Relaxed structures from a DFT study of one added water molecule (whole or as two hydroxyls) in amorphous In-Ga-Zn oxide (In:Ga:Zn = 2:1:3)

They can include metastable forms and reference structures, such as a clean host or a free molecule. Learned potentials proposed many of the starting structures, and made any amorphous part.

A periodic cell (Ga12In24O90Zn36), relaxed in r2SCAN:
162
Lattice="12.5641 0 0 0 12.5641 0 0 0 12.5641" pbc="T T T"
O 2.03 10.018 0.008
In 9.8 1.541 0.065
Zn 5.275 6.768 0.056
O 8.579 10.234 0.232
O 2.792 2.074 0.279
O 3.795 4.974 0.383
O 10.217 5.555 0.534
O 0.866 6.94 0.467
Zn 4.283 9.731 0.539
O 4.038 11.924 0.625
In 0.338 8.949 0.723
O 5.782 2.247 0.771
O 6.533 5.505 0.793
O 0.724 0.292 0.932
Ga 0.915 2.14 0.885
Zn 2.613 6.393 0.929
O 3.949 7.862 0.991
O 11.52 2.48 1.12
O 8.568 3.05 1.213
Zn 2.137 11.569 1.255
Ga 11.608 12.296 1.488
In 5.204 4.077 1.681
O 7.161 8.184 1.714
O 11.629 10.426 1.672
O 9.772 0.246 1.839
Zn 7.211 1.481 1.821
O 6.959 12.073 1.859
Zn 8.736 11.147 1.953
Zn 4.992 12.057 2.244
Ga 10.502 6.092 2.271
O 11.266 7.799 2.321
O 4.742 9.997 2.633
O 1.514 8.773 2.663
O 1.168 2.664 2.799
Zn 11.813 3.313 2.866
O 2.395 6.049 2.894
In 7.109 6.485 2.902
O 11.959 5.237 2.997
Zn 6.589 9.421 3.016
Ga 8.519 3.633 3.077
O 8.973 5.537 3.05
In 3.735 7.915 3.117
Ga 10.86 9.437 3.069
O 5.061 6.318 3.187
In 0.568 6.95 3.171
O 2.358 11.748 3.159
O 6.728 4.24 3.254
O 11.871 0.27 3.443
Zn 2.222 4.21 3.449
O 9.122 9.904 3.414
O 4.082 3.451 3.481
Zn 9.975 1.172 3.598
O 7.875 1.83 3.601
O 10.184 3.109 3.933
O 5.194 0.364 3.954
In 1.231 0.771 4.066
In 1.512 10.106 4.278
In 7.333 0.012 4.522
Ga 4.5 1.962 4.547
Zn 5.269 4.811 4.486
O 11.857 9.978 4.538
Zn 4.544 10.753 4.503
O 7.109 7.875 4.675
O 6.671 10.57 4.657
O 3.331 9.046 4.886
Ga 8.465 9.122 5.035
O 9.406 12.503 4.987
O 9.915 7.854 5.101
Zn 11.243 11.797 5.098
O 0.305 7.388 5.199
O 2.83 1.57 5.303
O 1.61 4.845 5.405
O 1.23 11.658 5.617
O 7.876 5.301 5.718
O 5.703 2.593 5.799
Zn 10.853 3.253 5.837
O 12.561 2.285 5.88
Ga 0.138 5.796 6.043
Ga 9.386 6.325 5.999
Zn 11.54 8.599 5.951
O 4.964 5.696 6.089
Zn 1.741 2.993 6.22
In 7.572 3.396 6.324
O 10.92 5.26 6.315
O 4.369 11.149 6.416
Zn 3.163 5.526 6.548
O 7.272 0.114 6.649
In 6.507 6.955 6.64
Zn 2.94 12.539 6.644
O 8.482 10.025 6.658
O 9.387 2.555 6.892
Zn 9.345 0.462 6.998
In 6.506 10.723 7.003
O 11.259 12.322 7.001
In 3.669 9.217 7.08
O 1.599 9.306 7.322
Zn 6.03 1.312 7.375
O 8.537 7.271 7.397
O 5.686 8.777 7.468
Zn 12.337 1.349 7.589
O 2.826 3.856 7.59
In 0.301 11.021 7.574
O 11.423 9.352 7.692
O 1.51 0.245 7.91
O 0.409 6.258 7.851
O 3.161 7.09 7.859
O 4.314 0.817 8.005
O 6.96 2.813 8.292
Ga 1.429 7.73 8.256
In 9.366 9.239 8.385
O 12.139 3.734 8.673
O 6.241 6.017 8.706
In 3.905 2.578 8.914
Zn 1.386 4.314 8.888
In 11.115 5.573 8.869
O 9.225 0.761 9.027
O 9.133 4.869 9.049
O 6.365 11.304 9.147
In 9.036 2.794 9.278
O 3.802 10.027 9.278
Zn 4.501 12.009 9.421
Zn 6.442 4.253 9.471
In 4.172 6.172 9.52
In 8.138 6.726 9.481
O 10.358 7.545 9.465
O 12.151 1.118 9.566
O 7.717 8.758 9.712
O 0.195 10.82 9.736
Zn 1.453 0.679 9.794
Zn 11.823 9.015 9.82
Zn 8.064 12.021 9.843
In 5.731 9.266 9.93
O 9.688 10.784 9.885
O 2.126 2.559 9.952
O 1.151 8.208 10.014
Zn 10.987 12.26 9.991
O 4.585 4.139 10.096
O 2.24 5.486 10.258
Zn 12.136 2.821 10.421
In 2.065 10.207 10.488
O 2.855 12.248 10.663
O 4.972 1.313 10.76
O 11.733 5.683 10.892
O 4.959 7.489 10.854
O 7.426 3.448 10.992
O 10.237 2.968 11.137
Zn 0.865 6.567 11.135
Ga 6.472 1.971 11.623
In 2.764 3.809 11.565
O 8.391 6.796 11.606
Zn 10.439 7.073 11.573
O 7.727 0.568 11.69
O 11.353 8.836 11.798
Zn 10.215 10.453 11.842
Ga 3.684 0.72 12.003
O 5.895 9.927 11.977
O 0.68 3.477 12.075
O 10.877 12.329 12.08
Zn 11.5 4.293 12.406
Zn 7.68 8.526 12.445
In 8.288 4.787 12.474
Zn 6.997 11.432 12.46
